Relaxed crystal structures

NpB2 (P6/mmm), relaxed in r2SCAN:
{"group": "P6/mmm", "cell": {"a": 3.155, "c": 4.027}, "sites": [["Np", "1a", 0, 0, 0], ["B", "2d", "1/3", "2/3", 0.5]]}

Ta5B12 (R-3m), no spin, relaxed in r2SCAN:
{"group": "R-3m", "cell": {"a": 5.291, "c": 19.729}, "sites": [["Ta", "3b", 0, 0, 0.5], ["Ta", "6c", 0, 0, 0.3331], ["Ta", "6c", 0, 0, 0.1662], ["B", "36i", 0.3291, -0.0005, 0.082]]}

TaB2 (P6/mmm), relaxed in PBE:
{"group": "P6/mmm", "cell": {"a": 3.1, "c": 3.323}, "sites": [["Ta", "1a", 0, 0, 0], ["B", "2d", "1/3", "2/3", 0.5]]}

Nb5B12 (R-3m), no spin, relaxed in r2SCAN:
{"group": "R-3m", "cell": {"a": 5.309, "c": 19.841}, "sites": [["Nb", "3b", 0, 0, 0.5], ["Nb", "6c", 0, 0, 0.3331], ["Nb", "6c", 0, 0, 0.1664], ["B", "36i", 0.3292, -0.0005, 0.0821]]}

WB2 (P6/mmm), relaxed in r2SCAN:
{"group": "P6/mmm", "cell": {"a": 3.005, "c": 3.354}, "sites": [["W", "1a", 0, 0, 0], ["B", "2d", "1/3", "2/3", 0.5]]}
